Relaxed structures from a DFT study of these cases:
- rutile TiO2 with 1 Zn for Ti and 1 O vacancy in 12 formula units; lowest arrangement found, stress-free
- anatase TiO2 with 1 Zn for Ti and 1 O vacancy in 12 formula units; lowest arrangement found, stress-free
- α-PbO2-type TiO2 with 1 Zn for Ti and 1 O vacancy in 12 formula units; lowest arrangement found, stress-free

They can include metastable forms, forms that only their symmetry keeps from distorting, and reference structures, such as a clean host or a free molecule. Many lattices were held, and may come from another functional. Learned potentials proposed many of the starting structures, and made any amorphous part.

A crystal, started in the rutile structure (Ti11ZnO23), relaxed in PBEsol with the lattice free:
{"group": "Pm", "cell": {"a": 6.589, "b": 6.447, "c": 8.861, "beta": 90.02}, "sites": [["O", "1a", 0.2844, 0, 0.0172], ["O", "1a", 0.2919, 0, 0.3294], ["O", "1a", 0.3281, 0, 0.6618], ["O", "1a", 0.6883, 0, 0.3353], ["O", "1a", 0.7015, 0, 0.0094], ["O", "1b", 0.1966, 0.5, 0.3386], ["O", "1b", 0.1982, 0.5, 0.669], ["O", "1b", 0.199, 0.5, 0.0019], ["O", "1b", 0.8065, 0.5, 0.3385], ["O", "1b", 0.8094, 0.5, 0.669], ["O", "1b", 0.8115, 0.5, 0.0018], ["O", "2c", 0.5032, 0.3044, 0.1705], ["O", "2c", 0.5065, 0.2987, 0.5034], ["O", "2c", 0.5083, 0.3074, 0.8339], ["O", "2c", 0.9927, 0.1964, 0.1733], ["O", "2c", 0.9935, 0.1921, 0.5088], ["O", "2c", 0.9986, 0.1917, 0.8297], ["Ti", "1a", 0.0578, 0, 0.6668], ["Ti", "1a", 0.4733, 0, 0.4728], ["Ti", "1a", 0.4937, 0, 0.15], ["Ti", "1a", 0.9733, 0, 0.3333], ["Ti", "1a", 0.9886, 0, 0.9993], ["Ti", "1b", 0.0211, 0.5, 0.1637], ["Ti", "1b", 0.4899, 0.5, 0.6683], ["Ti", "1b", 0.5117, 0.5, 0.9924], ["Ti", "1b", 0.5138, 0.5, 0.33], ["Ti", "1b", 0.9911, 0.5, 0.8297], ["Ti", "1b", 0.9967, 0.5, 0.4974], ["Zn", "1a", 0.4852, 0, 0.8474]]}

A crystal, started in the rutile structure (Ti11ZnO23), relaxed in r2SCAN+rVV10 with the lattice free:
{"group": "Pm", "cell": {"a": 6.566, "b": 6.44, "c": 8.891, "beta": 90.01}, "sites": [["O", "1a", 0.2855, 0, 0.0147], ["O", "1a", 0.2919, 0, 0.3296], ["O", "1a", 0.3271, 0, 0.6609], ["O", "1a", 0.6886, 0, 0.3337], ["O", "1a", 0.7012, 0, 0.0089], ["O", "1b", 0.1973, 0.5, 0.3385], ["O", "1b", 0.1975, 0.5, 0.0013], ["O", "1b", 0.198, 0.5, 0.6675], ["O", "1b", 0.8077, 0.5, 0.3374], ["O", "1b", 0.8089, 0.5, 0.6688], ["O", "1b", 0.81, 0.5, 0.0015], ["O", "2c", 0.5024, 0.3045, 0.1696], ["O", "2c", 0.5076, 0.3074, 0.8332], ["O", "2c", 0.5081, 0.2984, 0.5025], ["O", "2c", 0.992, 0.1919, 0.5084], ["O", "2c", 0.9932, 0.1964, 0.1727], ["O", "2c", 0.9975, 0.192, 0.8293], ["Ti", "1a", 0.0562, 0, 0.6675], ["Ti", "1a", 0.4739, 0, 0.4729], ["Ti", "1a", 0.4932, 0, 0.1494], ["Ti", "1a", 0.9734, 0, 0.3338], ["Ti", "1a", 0.9893, 0, 0.0004], ["Ti", "1b", 0.0198, 0.5, 0.1679], ["Ti", "1b", 0.4936, 0.5, 0.6699], ["Ti", "1b", 0.5081, 0.5, 0.9937], ["Ti", "1b", 0.5162, 0.5, 0.3311], ["Ti", "1b", 0.9904, 0.5, 0.8338], ["Ti", "1b", 0.9996, 0.5, 0.5019], ["Zn", "1a", 0.488, 0, 0.8453]]}

A crystal, started in the rutile structure (Ti11ZnO23), relaxed in LDA with the lattice free:
{"group": "Pm", "cell": {"a": 6.517, "b": 6.392, "c": 8.794, "beta": 90.03}, "sites": [["O", "1a", 0.2839, 0, 0.0158], ["O", "1a", 0.2905, 0, 0.3287], ["O", "1a", 0.3285, 0, 0.6622], ["O", "1a", 0.6878, 0, 0.3339], ["O", "1a", 0.7011, 0, 0.0083], ["O", "1b", 0.198, 0.5, 0.3386], ["O", "1b", 0.1985, 0.5, 0.0011], ["O", "1b", 0.1986, 0.5, 0.6683], ["O", "1b", 0.8068, 0.5, 0.3373], ["O", "1b", 0.8085, 0.5, 0.6689], ["O", "1b", 0.8104, 0.5, 0.002], ["O", "2c", 0.5024, 0.3042, 0.1699], ["O", "2c", 0.5073, 0.2982, 0.5028], ["O", "2c", 0.5082, 0.3065, 0.8337], ["O", "2c", 0.9925, 0.1966, 0.1727], ["O", "2c", 0.9926, 0.1923, 0.5084], ["O", "2c", 0.998, 0.1924, 0.8292], ["Ti", "1a", 0.0567, 0, 0.6673], ["Ti", "1a", 0.4732, 0, 0.473], ["Ti", "1a", 0.4941, 0, 0.1501], ["Ti", "1a", 0.9743, 0, 0.3339], ["Ti", "1a", 0.9892, 0, 0.9997], ["Ti", "1b", 0.0154, 0.5, 0.1654], ["Ti", "1b", 0.4975, 0.5, 0.6704], ["Ti", "1b", 0.5101, 0.5, 0.9944], ["Ti", "1b", 0.511, 0.5, 0.3317], ["Ti", "1b", 0.9968, 0.5, 0.8313], ["Ti", "1b", 0.9985, 0.5, 0.4993], ["Zn", "1a", 0.4857, 0, 0.8473]]}

A crystal, started in the columbite structure (23 O, 11 Ti and 1 Zn atoms), loosely relaxed in PBEsol with the lattice free:
35
Lattice="4.5383 -0.0501 -4.9164 4.4823 5.4721 0.0041 4.5941 -5.561 4.912" pbc="T T T"
Ti 6.665 3.687 -3.705
Ti 4.551 0.762 -3.556
O 5.764 2.052 -2.859
O 5.59 -0.724 -2.827
O 7.808 -2.246 -2.106
O 8.057 0.601 -2.132
O 3.487 0.655 -2.042
O 7.819 3.358 -2.036
Ti 11.327 1.64 -1.335
Ti 6.842 1.736 -1.28
Ti 4.585 -1.033 -1.172
Zn 8.935 -1.002 -1.104
O 5.814 -2.158 -0.381
O 10.352 -2.219 -0.385
O 1.042 0.632 -0.393
O 5.575 0.619 -0.384
O 10.117 0.586 -0.372
O 5.733 3.361 -0.394
O 7.973 -3.531 0.348
O 12.594 -0.775 0.414
O 7.833 2.057 0.374
O 3.259 2.166 0.357
O 3.613 -0.68 0.497
O 7.922 -0.664 0.571
Ti 7.068 -2.186 1.104
Ti 4.385 1.043 1.097
Ti 9.018 0.838 1.174
Ti 2.343 -1.879 1.269
O 5.766 -3.401 2.049
O 5.747 1.97 2.021
O 10.11 -0.719 2.072
O 7.841 -2.136 2.842
O 8.018 0.559 2.868
Ti 6.702 -3.693 3.676
Ti 9.121 -1.051 3.739

A crystal, started in the columbite structure (23 O, 11 Ti and 1 Zn atoms), loosely relaxed in PBEsol with the lattice free:
35
Lattice="4.5513 -0.0368 -4.9012 4.5044 5.4706 -0.0023 4.6195 -5.5679 4.9231" pbc="T T T"
Ti 4.531 0.984 -3.81
Ti 6.852 3.61 -3.672
O 5.57 -0.717 -2.802
O 5.752 2.016 -2.819
O 3.423 0.664 -2.116
O 7.794 -2.196 -1.956
O 8.029 0.575 -2.044
O 7.829 3.333 -2.015
Ti 4.303 -0.669 -1.347
Ti 11.547 1.55 -1.334
Ti 9.124 -1.019 -1.24
Ti 6.824 1.724 -1.199
O 10.37 -2.196 -0.373
O 5.578 0.543 -0.395
O 1.049 0.647 -0.398
O 10.182 0.625 -0.425
O 5.777 3.311 -0.338
O 7.891 -3.483 0.333
O 12.668 -0.778 0.429
O 3.515 -0.735 0.393
O 8.146 -0.661 0.357
O 3.277 2.032 0.447
O 7.884 2.041 0.412
Ti 9.11 0.82 1.111
Ti 2.237 -1.819 1.296
Ti 4.535 0.888 1.269
Zn 6.978 -1.808 1.384
O 5.793 -3.485 2.081
O 10.216 -0.81 2.067
O 5.519 -0.661 2.082
O 5.783 2.048 2.101
O 8.122 0.454 2.821
O 7.999 -2.248 3.019
Ti 6.771 -3.615 3.65
Ti 9.237 -1.104 3.681

A crystal, started in the columbite structure (23 O, 11 Ti and 1 Zn atoms), loosely relaxed in PBEsol with the lattice free:
35
Lattice="4.5173 -0.0423 -4.893 4.5071 5.4963 0.0379 4.5944 -5.5347 4.917" pbc="T T T"
Ti 4.482 0.94 -3.667
Ti 6.828 3.645 -3.627
O 5.567 -0.655 -2.929
O 5.741 2.038 -2.873
O 3.382 0.753 -2.156
O 7.788 3.281 -2.101
O 8.08 0.555 -2.04
O 7.767 -2.176 -1.945
Zn 4.347 -0.796 -1.308
Ti 11.496 1.592 -1.327
Ti 6.902 1.739 -1.253
Ti 9.102 -1.03 -1.225
O 10.338 -2.173 -0.42
O 5.639 0.624 -0.378
O 10.161 0.6 -0.411
O 1.027 0.658 -0.446
O 5.796 3.37 -0.36
O 7.805 -3.412 0.349
O 8.086 -0.726 0.4
O 12.604 -0.723 0.398
O 7.938 2.048 0.375
O 3.324 2.055 0.363
O 3.54 -0.705 0.495
Ti 4.608 0.876 1.165
Ti 9.17 0.931 1.16
Ti 2.253 -1.76 1.273
Ti 7.018 -1.851 1.432
O 5.816 -3.364 1.971
O 5.65 -0.707 2.052
O 10.184 -0.714 2.077
O 5.813 2.04 2.104
O 8.127 0.542 2.8
O 7.959 -2.123 2.902
Ti 6.849 -3.699 3.749
Ti 9.283 -0.973 3.766

A crystal, started in the columbite structure (23 O, 11 Ti and 1 Zn atoms), relaxed in PBEsol with the lattice free:
35
Lattice="4.5442 -0.0274 -4.9256 4.4906 5.4823 -0.019 4.5556 -5.5531 4.9057" pbc="T T T"
Ti 4.528 0.967 -3.669
Ti 6.799 3.685 -3.613
O 5.726 2.071 -2.927
O 5.595 -0.643 -2.801
O 7.862 3.336 -2.069
O 7.796 -2.078 -1.989
O 3.488 0.615 -2.028
Ti 4.562 -1.002 -1.237
Ti 11.277 1.742 -1.218
Zn 6.637 2.025 -1.165
Ti 9.144 -1.141 -1.071
O 9.929 0.592 -0.494
O 10.321 -2.238 -0.359
O 5.731 -2.148 -0.353
O 5.607 0.572 -0.394
O 0.989 0.682 -0.384
O 5.631 3.507 -0.289
O 7.793 -3.452 0.413
O 7.983 -0.716 0.418
O 12.496 -0.729 0.387
O 3.3 2.053 0.416
O 3.493 -0.634 0.463
O 7.81 2.114 0.505
Ti 4.66 0.902 1.032
Ti 8.945 0.929 1.209
Ti 2.269 -1.793 1.284
Ti 6.711 -1.846 1.304
O 5.752 -3.446 2.082
O 5.449 -0.661 2.134
O 10.087 -0.743 2.072
O 5.699 2.07 2.081
O 7.788 -2.15 2.872
O 7.954 0.632 2.862
Ti 6.846 -3.803 3.696
Ti 9.033 -0.971 3.692

A crystal, started in the columbite structure (23 O, 11 Ti and 1 Zn atoms), loosely relaxed in r2SCAN+rVV10 with the lattice free:
35
Lattice="4.5409 -0.0227 -4.9296 4.4927 5.4857 -0.0193 4.5481 -5.5489 4.9109" pbc="T T T"
Ti 4.529 0.976 -3.669
Ti 6.797 3.69 -3.614
O 5.721 2.083 -2.922
O 5.597 -0.631 -2.802
O 7.861 3.341 -2.071
O 7.791 -2.074 -1.993
O 3.484 0.618 -2.031
Ti 4.558 -0.998 -1.238
Ti 11.269 1.75 -1.221
Zn 6.653 2.008 -1.169
Ti 9.135 -1.132 -1.079
O 9.923 0.602 -0.491
O 10.306 -2.227 -0.357
O 5.721 -2.146 -0.35
O 5.603 0.573 -0.389
O 0.992 0.676 -0.381
O 5.634 3.495 -0.295
O 7.788 -3.438 0.413
O 7.972 -0.701 0.414
O 12.485 -0.713 0.388
O 3.299 2.061 0.417
O 3.483 -0.624 0.459
O 7.81 2.123 0.504
Ti 4.658 0.91 1.037
Ti 8.942 0.938 1.216
Ti 2.268 -1.789 1.278
Ti 6.714 -1.842 1.3
O 5.74 -3.436 2.091
O 5.447 -0.651 2.135
O 10.08 -0.727 2.076
O 5.693 2.081 2.087
O 7.784 -2.147 2.874
O 7.945 0.632 2.865
Ti 6.834 -3.798 3.702
Ti 9.027 -0.971 3.702

A crystal, started in the columbite structure (23 O, 11 Ti and 1 Zn atoms), loosely relaxed in LDA with the lattice free:
35
Lattice="4.5061 -0.0235 -4.8858 4.4607 5.4301 -0.0157 4.5161 -5.4899 4.8688" pbc="T T T"
Ti 4.494 0.952 -3.634
Ti 6.752 3.643 -3.583
O 5.684 2.054 -2.895
O 5.543 -0.63 -2.783
O 7.729 -2.05 -1.97
O 3.459 0.605 -2.009
O 7.804 3.296 -2.047
Ti 4.517 -0.982 -1.226
Ti 11.189 1.744 -1.199
Zn 6.59 2.006 -1.151
Ti 9.068 -1.116 -1.064
O 9.856 0.595 -0.484
O 5.57 0.57 -0.394
O 0.982 0.674 -0.379
O 10.238 -2.208 -0.35
O 5.684 -2.124 -0.347
O 5.59 3.47 -0.286
O 7.728 -3.401 0.42
O 7.917 -0.695 0.416
O 12.397 -0.704 0.389
O 3.275 2.044 0.418
O 3.468 -0.618 0.457
O 7.749 2.101 0.501
Ti 4.627 0.898 1.028
Ti 8.882 0.921 1.206
Ti 2.249 -1.779 1.268
Ti 6.66 -1.822 1.292
O 5.701 -3.401 2.073
O 10.003 -0.718 2.055
O 5.401 -0.641 2.119
O 5.66 2.059 2.069
O 7.895 0.632 2.845
O 7.724 -2.122 2.854
Ti 6.784 -3.75 3.671
Ti 8.958 -0.947 3.663
